Relaxed crystal structures

GdRuPH (P4/nmm), relaxed in r2SCAN:
{"group": "P4/nmm", "origin": 2, "cell": {"a": 3.981, "c": 7.382}, "sites": [["Gd", "2c", 0.25, 0.25, 0.3339], ["Ru", "2a", 0.75, 0.25, 0], ["P", "2c", 0.25, 0.25, 0.8357], ["H", "2b", 0.75, 0.25, 0.5]]}

GdFePO (P4/nmm), relaxed in r2SCAN:
{"group": "P4/nmm", "origin": 2, "cell": {"a": 3.874, "c": 8.272}, "sites": [["Gd", "2c", 0.25, 0.25, 0.3595], ["Fe", "2a", 0.75, 0.25, 0], ["P", "2c", 0.25, 0.25, 0.8504], ["O", "2b", 0.75, 0.25, 0.5]]}

Gd2Ni3B3C2 (P4/nmm), relaxed in r2SCAN:
{"group": "P4/nmm", "origin": 2, "cell": {"a": 3.592, "c": 17.727}, "sites": [["Ni", "2a", 0.75, 0.25, 0], ["Ni", "4f", 0.75, 0.25, 0.2862], ["B", "2c", 0.25, 0.25, 0.0598], ["C", "2c", 0.25, 0.25, 0.144], ["Gd", "2c", 0.25, 0.25, 0.8566], ["B", "2c", 0.25, 0.25, 0.2283], ["B", "2c", 0.25, 0.25, 0.6525], ["C", "2c", 0.25, 0.25, 0.5682], ["Gd", "2c", 0.25, 0.25, 0.4285]]}

GdZr4C5 (P4/nmm), relaxed in r2SCAN:
{"group": "P4/nmm", "origin": 2, "cell": {"a": 3.375, "c": 24.116}, "sites": [["Gd", "2c", 0.25, 0.25, 0.0559], ["C", "2c", 0.25, 0.25, 0.9384], ["Zr", "2c", 0.25, 0.25, 0.8401], ["C", "2c", 0.25, 0.25, 0.161], ["Zr", "2c", 0.25, 0.25, 0.2569], ["C", "2c", 0.25, 0.25, 0.7425], ["Zr", "2c", 0.25, 0.25, 0.6458], ["C", "2c", 0.25, 0.25, 0.3546], ["Zr", "2c", 0.25, 0.25, 0.4514], ["C", "2c", 0.25, 0.25, 0.5485]]}

GdZr4C4N (P4/nmm), relaxed in r2SCAN:
{"group": "P4/nmm", "origin": 2, "cell": {"a": 3.364, "c": 23.889}, "sites": [["Gd", "2c", 0.25, 0.25, 0.0534], ["N", "2c", 0.25, 0.25, 0.9437], ["Zr", "2c", 0.25, 0.25, 0.8438], ["C", "2c", 0.25, 0.25, 0.1569], ["Zr", "2c", 0.25, 0.25, 0.2546], ["C", "2c", 0.25, 0.25, 0.7458], ["Zr", "2c", 0.25, 0.25, 0.6474], ["C", "2c", 0.25, 0.25, 0.3527], ["Zr", "2c", 0.25, 0.25, 0.4509], ["C", "2c", 0.25, 0.25, 0.5491]]}

GdPa4N5 (P4/nmm), relaxed in r2SCAN:
{"group": "P4/nmm", "origin": 2, "cell": {"a": 3.502, "c": 24.675}, "sites": [["Gd", "2c", 0.25, 0.25, 0.049], ["N", "2c", 0.25, 0.25, 0.9464], ["Pa", "2c", 0.25, 0.25, 0.8509], ["N", "2c", 0.25, 0.25, 0.1485], ["Pa", "2c", 0.25, 0.25, 0.2498], ["N", "2c", 0.25, 0.25, 0.7498], ["Pa", "2c", 0.25, 0.25, 0.6502], ["N", "2c", 0.25, 0.25, 0.3498], ["Pa", "2c", 0.25, 0.25, 0.4499], ["N", "2c", 0.25, 0.25, 0.5499]]}

GdU4N5 (P21/m), relaxed in r2SCAN:
{"group": "P2_1/m", "cell": {"a": 3.522, "b": 3.442, "c": 24.555, "beta": 91.91}, "sites": [["Gd", "2e", 0.2394, 0.25, 0.4503], ["U", "2e", 0.2222, 0.25, 0.2491], ["U", "2e", 0.2447, 0.25, 0.0499], ["U", "2e", 0.2669, 0.25, 0.8503], ["U", "2e", 0.2802, 0.25, 0.6502], ["N", "2e", 0.2172, 0.25, 0.3504], ["N", "2e", 0.2334, 0.25, 0.1495], ["N", "2e", 0.2548, 0.25, 0.95], ["N", "2e", 0.2596, 0.25, 0.5544], ["N", "2e", 0.2754, 0.25, 0.7498]]}

YU4N5 (P4/nmm), no spin, relaxed in r2SCAN:
{"group": "P4/nmm", "origin": 2, "cell": {"a": 3.43, "c": 24.185}, "sites": [["Y", "2c", 0.25, 0.25, 0.0497], ["U", "2c", 0.25, 0.25, 0.2501], ["U", "2c", 0.25, 0.25, 0.4499], ["U", "2c", 0.25, 0.25, 0.6499], ["U", "2c", 0.25, 0.25, 0.8508], ["N", "2c", 0.25, 0.25, 0.1493], ["N", "2c", 0.25, 0.25, 0.3501], ["N", "2c", 0.25, 0.25, 0.55], ["N", "2c", 0.25, 0.25, 0.7499], ["N", "2c", 0.25, 0.25, 0.9463]]}

GdZr4N5 (P4/nmm), relaxed in r2SCAN:
{"group": "P4/nmm", "origin": 2, "cell": {"a": 3.296, "c": 23.302}, "sites": [["Gd", "2c", 0.25, 0.25, 0.0542], ["N", "2c", 0.25, 0.25, 0.9413], ["Zr", "2c", 0.25, 0.25, 0.8432], ["N", "2c", 0.25, 0.25, 0.1581], ["Zr", "2c", 0.25, 0.25, 0.2558], ["N", "2c", 0.25, 0.25, 0.7452], ["Zr", "2c", 0.25, 0.25, 0.6468], ["N", "2c", 0.25, 0.25, 0.3535], ["Zr", "2c", 0.25, 0.25, 0.451], ["N", "2c", 0.25, 0.25, 0.5489]]}
